Relaxed structures from a DFT study of randomly placed interstitial C atoms in NiAl (Pm-3m); 11.8 per 100 lattice sites, begun on the site that a learned potential chose

They can include metastable forms, forms that only their symmetry keeps from distorting, and reference structures, such as a clean host or a free molecule. Many lattices were held, and may come from another functional. Learned potentials proposed many of the starting structures, and made any amorphous part.

A periodic cell (106 Al, 25 C and 106 Ni atoms), relaxed in PBEsol with the lattice free:
237
Lattice="-0.0528 -11.7554 6.0099 2.9773 -5.8199 -11.9304 14.6621 2.9545 2.9045" pbc="T T T"
Al 4.575 -7.148 -10.717
Al 7.218 -4.662 -10.261
Ni 11.741 -5.625 -9.342
Ni 2.985 -8.131 -9.117
Ni 2.568 -5.676 -9.063
Ni 8.757 -5.984 -8.876
C 4.206 -6.567 -8.803
Ni 6.033 -6.079 -8.778
C 3.714 -9.898 -8.721
Ni 5.453 -8.864 -8.528
Al 16.083 -4.206 -7.735
Al 13.278 -4.282 -7.597
C 8.802 -8.835 -7.47
C 11.89 -8.636 -7.504
Al 13.281 -7.159 -7.495
C 11.851 -5.699 -7.475
Al 7.377 -10.299 -7.381
Al 7.371 -7.449 -7.355
Al 10.386 -7.24 -7.449
Al 4.297 -4.645 -7.43
Al 7.346 -4.638 -7.351
Al 10.253 -4.464 -7.432
Al 4.488 -10.445 -6.967
Al 4.199 -7.473 -6.994
Ni 9.574 -11.783 -6.34
Ni 14.653 -2.83 -6.154
Ni 15.045 -8.423 -6.063
Ni 8.56 -3.045 -6.069
C 4.638 -14.131 -5.977
Ni 14.839 -5.748 -6.004
C 4.324 -3.005 -6.006
Ni 12.172 -2.732 -6.023
Ni 2.737 -14.533 -5.879
Ni 5.492 -12.384 -5.902
C 10.386 -3.08 -5.876
Ni 2.5 -2.953 -5.936
Ni 6.148 -2.982 -5.948
C 6.163 -10.608 -5.778
Ni 5.849 -8.707 -5.785
Ni 8.806 -5.978 -5.843
C 4.33 -5.882 -5.786
Ni 6.461 -14.722 -5.75
Ni 2.97 -11.817 -5.668
Ni 6.173 -6.101 -5.712
Ni 2.493 -5.952 -5.71
Ni 2.909 -9.034 -5.562
Ni 11.689 -8.767 -5.646
Ni 8.906 -8.574 -5.61
Ni 11.681 -5.915 -5.623
Ni 11.946 -11.319 -5.449
C 8.291 -14.786 -4.706
Al 16.391 -10.16 -4.745
Al 13.756 -9.898 -4.729
Al 16.601 -7.033 -4.739
C 8.653 -11.783 -4.632
Al 16.08 -4.201 -4.586
Al 9.955 -13.375 -4.474
Al 13.081 -13.145 -4.45
Al 13.346 -7.271 -4.467
Al 13.336 -4.311 -4.545
Al 10.408 -1.583 -4.476
Al 15.991 -1.476 -4.475
Al 4.388 -16.064 -4.441
Al 9.96 -10.295 -4.379
Al 1.308 -4.364 -4.352
Al 4.379 -4.38 -4.449
Al 7.351 -4.44 -4.361
Al 10.285 -4.401 -4.36
Al 13.315 -1.467 -4.353
Al 4.514 -10.444 -4.284
Al 4.331 -7.377 -4.28
Al 7.228 -13.106 -4.193
Al 7.318 -10.295 -4.205
Al 7.318 -7.436 -4.214
Al 10.304 -7.337 -4.189
Al 4.279 -13.338 -4.084
C 12.872 -11.204 -3.483
Ni 15.242 -8.525 -3.464
Ni 14.919 -5.811 -3.353
Ni 14.786 -11.706 -3.279
Ni 11.818 -9.481 -3.318
Ni 11.579 -14.647 -3.162
Ni 14.583 -14.596 -3.119
Ni 11.904 -5.662 -3.098
Ni 2.828 -5.808 -2.955
C 8.832 -4.441 -2.971
Ni 2.862 -3.028 -2.981
Ni 5.826 -2.858 -2.985
Ni 2.789 -14.856 -2.888
Ni 11.267 -11.974 -2.94
Ni 3.033 -8.932 -2.889
C 11.886 -7.607 -2.913
Ni 5.839 -5.877 -2.879
Ni 11.958 -2.992 -2.929
Ni 14.677 -2.917 -2.882
Ni 8.625 -14.907 -2.781
Ni 2.89 -11.781 -2.849
Ni 5.812 -8.878 -2.796
Ni 8.694 -8.792 -2.797
Ni 8.808 -2.622 -2.793
Ni 5.756 -14.866 -2.686
Ni 8.685 -6.234 -2.684
Ni 5.823 -11.9 -2.645
Ni 8.769 -11.781 -2.633
Al 13.177 -13.183 -1.71
Al 16.008 -13.115 -1.687
C 14.529 -8.874 -1.709
Al 4.289 -1.467 -1.69
Al 1.343 -4.317 -1.559
Al 4.457 -4.341 -1.627
Al 13.233 -10.396 -1.532
Al 16.015 -10.266 -1.465
Al 1.323 -10.228 -1.5
Al 10.406 -7.353 -1.47
Al 13.237 -7.36 -1.472
Al 4.393 -7.312 -1.497
C 14.62 -5.887 -1.524
Al 10.318 -4.39 -1.52
Al 13.263 -4.361 -1.467
Al 7.35 -4.345 -1.505
Al 10.422 -1.454 -1.527
Al 1.446 -1.441 -1.549
Al 7.285 -1.388 -1.538
Al 13.216 -1.441 -1.485
Al 10.173 -13.408 -1.385
Al 4.286 -13.284 -1.374
Al 7.295 -13.255 -1.38
Al 4.461 -10.383 -1.433
Al 10.201 -10.29 -1.398
Al 16.029 -7.417 -1.381
Al 1.46 -7.259 -1.437
Al 7.317 -10.277 -1.327
Al 7.164 -7.409 -1.346
Al 16.092 -4.495 -1.332
Ni 2.725 -11.683 -0.336
Ni 2.929 -2.956 -0.344
Ni 5.481 -0.108 -0.234
Ni 2.926 0.188 -0.188
C 7.31 0.157 -0.177
C 11.772 -10.193 -0.124
Ni 2.969 -9.108 -0.095
Ni 8.846 -8.677 -0.057
Ni 5.84 -5.733 -0.07
Ni 2.974 -5.453 -0.085
Ni 11.784 -2.972 -0.07
Ni 5.915 -2.894 -0.106
Ni 8.916 -2.867 -0.066
Ni 11.738 0.047 -0.117
Ni 14.554 0.063 -0.056
Ni 14.576 -11.891 -0.047
Ni 8.748 -11.792 0.029
C 2.968 -7.279 -0.05
Ni 8.791 -5.899 -0.033
Ni 11.779 -5.773 -0.03
Ni 9.146 0.037 -0.013
Ni 11.851 -12.032 0.062
Ni 5.956 -11.758 0.106
Ni 5.813 -8.903 0.094
Ni 14.621 -2.89 0.059
Ni 14.564 -8.823 0.218
Ni 11.733 -8.405 0.244
Ni 14.547 -5.696 0.341
Al 1.494 -7.279 1.315
Al 7.205 -7.271 1.341
Al 7.374 -4.354 1.266
Al 1.406 -4.179 1.3
Al 7.379 -1.342 1.258
Al 10.275 1.605 1.349
Al 13.186 1.615 1.329
Al 4.335 -10.429 1.449
Al 15.965 -10.351 1.388
Al 1.408 -10.291 1.369
Al 10.303 -10.307 1.436
Al 4.393 -7.264 1.418
Al 10.362 -7.01 1.442
Al 10.313 -4.336 1.381
Al 4.424 -1.485 1.383
Al 10.391 -1.424 1.378
Al 13.156 -1.382 1.398
Al 4.334 -13.283 1.484
Al 7.308 -13.25 1.526
C 2.841 -11.881 1.474
Al 13.081 -10.28 1.529
Al 7.366 -10.244 1.478
Al 4.448 -4.257 1.466
Al 1.293 -13.191 1.585
Al 13.166 -7.207 1.618
Al 13.108 -4.268 1.572
C 2.991 -2.86 1.56
Ni 8.865 -2.872 2.535
Ni 8.978 -8.406 2.564
Ni 6.094 -2.772 2.595
Ni 2.904 -8.781 2.745
Ni 0.175 -5.879 2.689
Ni 8.722 -5.813 2.749
Ni 11.734 0.169 2.743
Ni 8.899 -12.007 2.782
Ni 5.649 -8.867 2.796
Ni 14.564 -8.834 2.801
Ni 5.729 -5.772 2.845
Ni 14.578 0.191 2.76
Ni 5.804 -11.801 2.87
Ni 2.974 -5.827 2.894
Ni 14.581 -5.78 2.929
Ni 14.608 -2.745 2.871
Ni 11.785 -11.775 3.023
Ni 14.574 -11.64 3.043
C 8.814 -10.185 2.952
Ni 11.631 -8.64 2.955
Ni 11.734 -2.782 2.961
Ni 11.677 -5.733 3.095
Ni 2.714 -11.511 3.259
Al 7.319 -7.525 4.015
Al 1.45 -7.334 4.125
Al 7.427 -4.168 4.195
Al 7.304 -10.289 4.297
Al 4.366 -10.217 4.318
Al 4.371 -7.294 4.308
Al 13.223 -1.215 4.279
Al 10.236 -10.219 4.383
Al 13.096 -10.162 4.406
Al 13.198 -7.28 4.381
Al 13.188 -4.262 4.362
Al 10.047 -7.113 4.457
Al 10.245 -4.312 4.452
Al 1.495 -9.932 4.63
C 8.347 -5.896 4.72
Ni 5.945 -8.732 5.448
Ni 14.754 -5.747 5.611
Ni 11.285 -8.576 5.819
Ni 11.757 -5.78 5.777
Ni 0.044 -11.605 5.905
C 13.115 -8.71 5.874
Ni 8.674 -8.779 6.029
Ni 14.929 -8.511 6.094
Al 7.039 -10.244 7.349
Al 13.203 -7.222 7.305

A periodic cell (106 Al, 25 C and 106 Ni atoms), relaxed in PBEsol with the lattice free:
237
Lattice="-2.7978 5.9496 -12.1484 2.9178 -11.6211 -5.965 -14.5263 -2.9606 0.1416" pbc="T T T"
Ni -0.127 -5.518 -17.811
Al -6.986 -7.232 -16.828
Al -1.339 -3.741 -16.747
Al -10.198 -7.09 -16.619
Al -4.172 -7.095 -16.596
Al -7.06 -4.264 -16.608
Al -4.279 -4.157 -16.632
Al -13.081 -6.995 -16.519
Ni -8.55 -8.592 -15.542
Ni -2.494 -5.18 -15.367
Ni -8.314 -5.884 -15.255
Ni 0.07 -5.407 -15.164
Ni -5.892 -6.124 -15.063
C -10.119 -5.75 -15.083
C -5.588 -4.326 -15.105
Ni -11.663 -8.419 -14.999
C -2.865 -6.959 -14.987
Ni -8.595 -2.812 -15.008
Ni -11.519 -2.939 -14.917
Ni -14.291 -2.746 -14.934
Ni -2.698 -2.7 -14.947
Ni -5.587 -2.498 -14.931
Ni -11.912 -5.649 -14.84
Ni -14.443 -5.639 -14.747
Al -15.684 -1.029 -14.032
Al -4.083 1.655 -13.764
Al -6.916 1.709 -13.744
Al -13.068 -10.021 -13.564
Al -4.309 -7.278 -13.607
Al -10.082 -7.146 -13.571
Al -9.924 -4.38 -13.581
Al -7.057 -4.334 -13.638
Al -4.166 -4.288 -13.597
Al -7.099 -1.256 -13.633
Al -4.121 -1.201 -13.577
Al -1.358 -1.231 -13.569
Al -10.262 -10.002 -13.538
Al -7.26 -7.221 -13.511
Al -1.444 -7.21 -13.521
Al -1.382 -4.194 -13.483
Al -13.037 -7.091 -13.401
Al -9.808 -1.43 -13.426
Al -9.99 1.724 -13.382
Al -13.048 -4.171 -13.275
Al -12.838 -1.416 -13.325
Al -12.96 1.37 -12.916
Ni -5.514 0.325 -12.292
Ni -8.328 0.416 -12.347
C -1.6 1.815 -12.264
Ni -8.313 3.125 -12.26
Ni -11.591 -8.509 -12.165
Ni 0.322 -5.675 -12.233
Ni -8.419 -3.019 -12.207
Ni -5.626 -2.744 -12.229
Ni -14.798 -2.496 -12.185
C -8.873 -10.325 -12.091
Ni -5.724 -8.588 -12.107
Ni -5.733 -5.78 -12.112
C -1.502 -5.775 -12.1
Ni -11.116 -2.996 -12.071
Ni -2.808 -2.609 -12.122
Ni -2.794 0.271 -12.102
Ni -5.631 3.048 -12.073
Ni -11.587 3.301 -12.128
Ni -0.05 -8.751 -12.015
Ni -8.76 -8.387 -11.992
Ni -8.586 -5.804 -11.966
Ni -3.044 -8.768 -11.933
Ni -3.304 -5.97 -11.855
Ni -14.493 -5.745 -11.898
Ni -11.455 -5.703 -11.923
Ni -2.993 3.035 -11.87
C -12.971 -2.694 -11.762
Ni -11.126 -0.122 -11.84
Ni -14.644 3.006 -11.833
Ni -14.859 0.228 -11.731
C -11.564 1.68 -11.155
Al -6.951 -1.017 -11.03
Al -4.255 -4.062 -10.758
Al -1.395 -4.364 -10.657
Al -1.387 -1.204 -10.667
Al -7.039 1.627 -10.686
Al -4.555 -10.178 -10.592
Al -13.046 -10.149 -10.563
Al -7.351 -10.044 -10.568
Al -7.19 -7.251 -10.641
Al -1.573 -7.278 -10.579
Al -7.146 -4.44 -10.613
Al -9.828 -1.743 -10.573
Al -4.242 -1.296 -10.639
Al -9.682 1.35 -10.574
C -11.491 -11.547 -10.518
Al -10.073 -10.129 -10.507
Al -12.944 -7.193 -10.545
Al -10.073 -7.161 -10.45
Al -12.953 -4.221 -10.457
Al -4.253 1.473 -10.494
Al -4.328 4.518 -10.489
Al -9.956 -4.461 -10.371
Al -4.548 -7.22 -10.325
C -7.973 -2.532 -10.261
Al -13.319 1.496 -10.269
Al -1.479 1.501 -10.286
Al -16.101 1.628 -10.279
Al -12.895 -1.397 -10.242
Ni -6.113 -2.604 -9.476
Ni -14.503 -5.626 -9.353
Ni -2.647 -2.859 -9.324
Ni -0.062 -8.629 -9.187
C -13.109 -8.656 -9.141
Ni -2.884 -5.723 -9.11
Ni -8.297 -0.731 -9.052
Ni -5.689 0.06 -9.094
Ni -5.652 2.767 -9.128
Ni -5.977 -8.772 -9.006
Ni -3.163 -8.752 -9.048
Ni -8.67 -8.729 -8.974
Ni -11.249 -8.621 -8.991
Ni -11.595 -5.785 -9.017
Ni -5.345 -5.144 -9.005
Ni -10.828 -0.346 -9.011
Ni -2.903 -0.045 -8.983
Ni -8.788 2.941 -9.013
Ni -5.868 -11.447 -8.894
Ni -8.376 -6.039 -8.895
Ni -0.365 -5.952 -8.882
Ni -11.453 -3.053 -8.883
C -12.716 0.113 -8.852
Ni -2.878 2.955 -8.914
Ni -8.703 -11.655 -8.812
C -6.341 -6.789 -8.824
Ni -14.459 -2.832 -8.76
Ni -14.662 -0.093 -8.83
Ni -11.415 -11.667 -8.688
C -4.471 -3.352 -8.732
Ni -8.493 -3.317 -8.639
C -9.068 0.919 -8.616
Al -7.164 1.546 -7.772
Al -1.543 -10.181 -7.676
Al -12.97 -10.101 -7.71
C -0.082 -2.976 -7.67
Al -1.709 -7.364 -7.647
Al -4.326 -1.584 -7.607
Al -1.387 -1.395 -7.581
Al -10.505 1.756 -7.567
Al -10.014 -10.07 -7.472
Al -13.117 -7.344 -7.51
Al -4.583 -7.224 -7.507
Al -10.133 -4.611 -7.491
Al -13.077 -4.421 -7.507
Al -1.508 -4.42 -7.481
Al -1.526 1.411 -7.537
Al -4.337 1.462 -7.528
Al -4.472 -10.128 -7.408
Al -10.086 -7.309 -7.43
Al -9.944 -1.829 -7.375
Al -7.097 -1.751 -7.359
Al -12.831 -1.41 -7.441
Al -10.229 -13.183 -7.292
Al -7.273 -10.201 -7.344
Al 1.423 -9.705 -7.338
Al -7.07 -4.738 -7.316
Al -7.256 -7.484 -7.144
Al -4.419 -4.37 -6.999
Ni -8.733 0.212 -6.695
Ni -14.681 0.007 -6.349
Ni -8.575 -3.343 -6.165
Ni -2.863 -0.031 -6.196
Ni -2.82 -11.612 -6.054
Ni -11.396 -11.364 -6.068
Ni -2.995 -8.766 -6.074
Ni -0.472 -8.736 -6.141
Ni -11.646 -5.924 -6.112
Ni -11.616 -3.011 -6.055
Ni -5.932 0.268 -6.136
Ni -8.838 -11.61 -5.97
Ni -5.802 -11.643 -5.967
Ni -11.606 -8.723 -5.995
C 1.262 -7.989 -5.98
Ni 0.232 -6.235 -6.018
Ni -14.399 -2.832 -5.969
Ni -0.015 -11.458 -5.923
Ni -3.009 -6.252 -5.918
Ni -8.71 -6.024 -5.931
C -2.787 -4.385 -5.931
C -5.761 -1.6 -5.942
Ni -8.696 -8.864 -5.775
Ni 0.038 -2.791 -5.828
Ni -2.687 -2.54 -5.825
Ni -5.759 -8.731 -5.673
Ni -11.038 -0.434 -5.744
Ni -5.907 -5.945 -5.532
Ni -6.051 -3.404 -5.5
C -9.132 -0.108 -4.874
Al -13.057 -7.361 -4.586
Al -12.948 -4.373 -4.561
Al -10.173 -4.306 -4.622
Al -4.413 1.473 -4.611
Al -1.42 1.594 -4.619
Al -10.238 -7.513 -4.485
Al -1.349 -4.471 -4.543
Al -4.353 -1.454 -4.519
Al -12.92 -1.427 -4.532
Al -7.412 -1.369 -4.546
Al -1.408 -1.184 -4.523
Al -7.241 -10.229 -4.383
Al -1.391 -7.295 -4.4
Al -10.172 -10.185 -4.317
Al -4.358 -7.332 -4.276
Al -4.226 -4.453 -4.339
C -8.601 -2.957 -4.298
Al -7.382 -7.348 -4.156
Al 1.616 -7.125 -4.212
Al -7.488 -4.598 -4.052
C -9.145 -5.939 -4.014
Al -10.166 -1.714 -4.028
Ni -0.043 -2.819 -3.283
Ni -14.37 -2.806 -3.231
C -4.197 0.044 -3.201
Ni 0.091 -5.749 -3.084
Ni -2.708 -2.898 -3.118
Ni -2.775 -5.865 -2.916
Ni -10.948 -5.798 -2.911
Ni -5.652 -2.951 -2.888
Ni -6.136 0.01 -2.946
Ni -5.791 -5.782 -2.822
C -12.721 -5.064 -2.671
Ni -11.745 -3.274 -2.618
Ni -2.352 0.161 -2.583
Ni -9.056 -3.229 -2.426
Ni -8.539 -5.914 -2.242
Al -4.235 -1.358 -1.616
C -0.55 0.103 -1.615
Al -7.314 -1.488 -1.527
Al -1.491 -1.666 -1.379
Al -10.324 -1.459 -1.334
Al -13.403 -4.226 -1.02

A periodic cell (106 Al, 25 C and 106 Ni atoms), relaxed in PBEsol with the lattice free:
237
Lattice="-0.1077 -5.8178 12.1879 -8.7936 8.6346 6.1281 -11.6686 -8.6778 -2.915" pbc="T T T"
Al -13.169 -7.339 -1.357
Al -10.294 -7.299 -1.415
Al -7.446 -4.66 -1.331
Ni -6.517 -2.678 -0.376
Ni -11.526 -8.831 0.113
Ni -14.597 -5.976 0.11
Ni -11.777 -5.974 0.218
Ni -8.93 -5.943 0.225
C -4.737 -2.978 0.232
Ni -8.936 -3.044 0.36
Al -1.435 -1.334 1.28
Al -7.288 -4.539 1.527
Al -13.137 -4.308 1.537
C -14.547 -2.775 1.454
Al -13.032 -1.399 1.547
Al -10.201 -1.371 1.525
Al -13.226 -7.449 1.564
Al -10.366 -4.492 1.625
Al -15.924 -4.242 1.583
Al -4.663 -1.525 1.578
Al -7.465 -1.382 1.584
Al -10.34 -7.341 1.724
C -6.972 -2.973 2.769
Ni -3.421 0.071 2.803
Ni -8.92 -3.033 2.94
Ni -5.925 -6.041 2.998
Ni -14.575 -5.855 2.952
Ni -11.873 -5.863 3.028
Ni -8.799 -5.883 3.036
Ni -11.518 -2.878 3.05
Ni -5.954 0.223 3.023
C -3.333 -4.126 3.147
Ni -17.558 -2.855 3.11
Ni -2.616 -2.333 3.074
C -1.695 -0.527 3.11
Ni -17.513 -0.088 3.076
Ni -14.962 -0.023 3.141
C -13.129 0.007 3.072
Ni -11.28 0.096 3.061
Ni -8.725 0.124 3.104
Ni -5.731 3.05 3.158
Ni -8.91 -8.61 3.32
Ni -5.21 -3.449 3.267
Ni -14.491 -2.771 3.319
Ni -11.71 -8.592 3.376
Ni -8.979 2.918 3.482
Al -7.141 -1.62 4.228
Al -7.315 -4.403 4.413
Al -13.029 -4.332 4.479
Al -10.187 -4.349 4.54
Al -15.949 -4.224 4.512
Al -19.067 -1.504 4.542
Al -12.933 -1.414 4.524
Al -10.194 -7.067 4.631
Al -16.162 -1.48 4.608
Al -10.087 -1.446 4.585
Al -4.395 1.431 4.558
Al -7.241 1.521 4.595
Al -7.396 -7.231 4.727
Al -13.263 -7.056 4.693
Al -4.224 -1.529 4.659
Al -16.272 1.279 4.725
Al -13.111 1.286 4.701
Al -10.512 4.349 4.717
Al -10.212 1.366 4.782
Al -13.347 4.345 4.778
Al -7.413 4.308 4.787
Al -13.119 -10.09 4.912
Al -10.35 -10.11 4.877
Al -1.215 -1.43 4.856
Al -4.131 -4.558 4.961
Ni -5.824 -0.185 5.671
Ni -14.274 -2.865 5.85
Ni -8.249 -0.418 5.897
Ni -11.657 -8.209 6.001
Ni -17.786 -2.934 6.03
Ni -11.577 -2.898 5.953
Ni -8.694 -2.943 5.979
Ni -5.509 3.105 5.999
C -14.703 -7.148 6.132
Ni -11.575 -5.662 6.091
Ni -8.729 -5.688 6.113
Ni -6.183 -2.942 6.061
Ni -8.996 5.766 6.126
Ni -11.656 5.864 6.127
C -4.14 -6.097 6.156
Ni -6.081 -5.746 6.157
C -4.338 -2.941 6.184
Ni -2.483 -2.863 6.2
C -16.098 -0.109 6.184
Ni -2.813 -0.031 6.228
Ni -14.631 2.539 6.201
Ni -11.763 2.716 6.154
C -7.364 2.751 6.187
Ni -9.214 3.105 6.201
Ni -17.921 -0.16 6.261
Ni -14.288 -0.219 6.279
Ni -11.837 -0.139 6.312
C -9.981 0.01 6.256
C -11.72 -9.984 6.438
Ni -14.728 -9.007 6.386
Ni -8.85 -8.629 6.372
Ni -11.654 -11.84 6.464
Ni -14.923 -5.319 6.508
C -15.99 -3.634 6.482
Al -15.971 -1.778 7.322
Al -13.038 -4.272 7.539
Al -10.178 -4.185 7.525
C -5.78 0.037 7.508
Al -4.391 1.547 7.535
Al -13.209 4.022 7.53
Al -7.367 -7.206 7.611
Al -10.205 -7.095 7.635
Al -4.338 -4.443 7.621
Al -7.412 -4.301 7.645
Al -4.388 -1.521 7.65
Al -7.443 4.307 7.56
Al -4.473 -7.335 7.68
Al -16.057 -7.243 7.716
Al -13.23 -7.088 7.66
Al -13.052 -1.594 7.738
Al -10.123 -1.459 7.67
Al -16.217 1.243 7.75
Al -10.227 1.409 7.743
Al -7.236 1.47 7.709
Al -7.249 -1.493 7.755
Al -13.223 1.219 7.836
Al -10.45 4.379 7.806
Al -13.189 -10.215 7.853
Al -10.291 -10.185 7.859
Al -18.927 -1.569 7.945
Al -1.583 -4.151 8.037
Al -16.343 -4.478 8.243
Ni -8.71 -8.78 8.998
C -11.608 -7.313 9.047
Ni -5.892 -5.725 8.996
Ni -5.851 -3.032 9.037
Ni -5.952 -8.578 9.116
Ni -8.912 -5.553 9.135
C -13.417 -3.037 9.057
C -16.605 -1.506 9.131
Ni -5.802 3.222 9.078
Ni -8.756 5.784 9.072
Ni -11.795 -14.421 9.198
Ni -11.518 -5.443 9.171
Ni -8.718 0.026 9.236
Ni -11.776 2.586 9.177
Ni -8.83 2.866 9.192
Ni -11.779 -11.671 9.349
Ni -8.958 -11.712 9.269
Ni -14.527 -8.719 9.291
Ni -11.468 -2.854 9.279
Ni -8.821 -2.805 9.267
Ni -11.647 -0.065 9.256
Ni -14.937 -6.045 9.44
Ni -3.214 -5.761 9.398
Ni -20.411 -2.944 9.427
Ni -3.186 -2.941 9.408
Ni -15.052 -0.135 9.405
Ni -5.826 -0.148 9.384
Ni -17.774 -5.945 9.464
Ni -11.726 -9.072 9.562
Ni -17.811 -3.075 9.646
Ni -15.249 -2.798 9.602
Al -7.436 -6.917 10.365
Al -7.183 1.598 10.434
Al -13.014 -7.104 10.512
Al -7.36 -4.324 10.515
Al -13.324 -4.391 10.575
Al -13.339 -1.587 10.567
Al -7.24 -1.527 10.572
Al -10.227 4.375 10.57
Al -7.369 4.397 10.644
Al -10.185 -7.314 10.704
Al -13.313 1.228 10.727
Al -10.274 1.362 10.726
C -8.387 -8.628 10.834
Al -16.329 -7.432 10.835
Al -4.65 -7.244 10.793
Al -1.671 -4.373 10.816
Al -10.251 -4.261 10.817
Al -4.653 -4.337 10.8
Al -10.231 -1.429 10.795
Al -13.157 -10.338 10.892
Al -10.292 -10.313 10.914
Al -19.243 -4.573 10.927
Al -16.314 -4.554 10.949
Al -4.457 -1.53 10.869
Al -16.415 -1.472 11.151
Ni -14.327 -8.482 11.83
Ni -8.626 -2.871 11.926
Ni -8.458 0.048 11.939
Ni -5.968 0.133 11.893
Ni -8.678 2.833 11.852
Ni -14.619 -5.892 12.047
Ni -11.743 -5.74 12.149
C -6.222 -3.962 12.137
Ni -14.74 -3.025 12.085
Ni -8.883 -5.76 12.173
Ni -3.221 -5.727 12.219
Ni -12.003 -3.036 12.229
Ni -12.128 -0.457 12.182
Ni -11.684 -8.645 12.252
Ni -2.944 -2.921 12.271
Ni -14.716 -0.205 12.327
C -10.292 -0.036 12.33
Ni -17.711 -5.967 12.365
Ni -6.202 -5.884 12.362
Ni -17.781 -3.107 12.421
Ni -11.08 3 12.555
Ni -6.107 -2.191 12.772
Al -10.361 -4.323 13.649
Al -4.696 -4.18 13.608
C -9.352 2.793 13.591
Al -16.195 -7.281 13.747
Al -13.256 -4.477 13.728
C -5.985 -0.462 13.693
Al -16.246 -4.46 13.778
C -9.051 -2.833 13.761
Al -10.594 -1.533 13.842
Al -4.162 -1.431 13.843
Al -7.47 -4.167 13.851
C -14.725 -3.087 13.931
Al -16.185 -1.631 13.869
Al -7.587 1.365 13.861
Al -19.077 -4.508 13.966
Al -13.356 -1.576 13.963
Al -10.418 1.127 13.992
Al -7.817 -1.318 14.119
Ni -11.977 -0.066 15.445
Ni -11.886 -2.958 15.498
Ni -9.009 2.844 15.521
Ni -6.206 -0.065 15.56
Ni -9.098 -0.063 15.653
Ni -14.785 -3.082 15.779
Al -7.562 1.383 16.889
Al -10.52 1.48 16.876
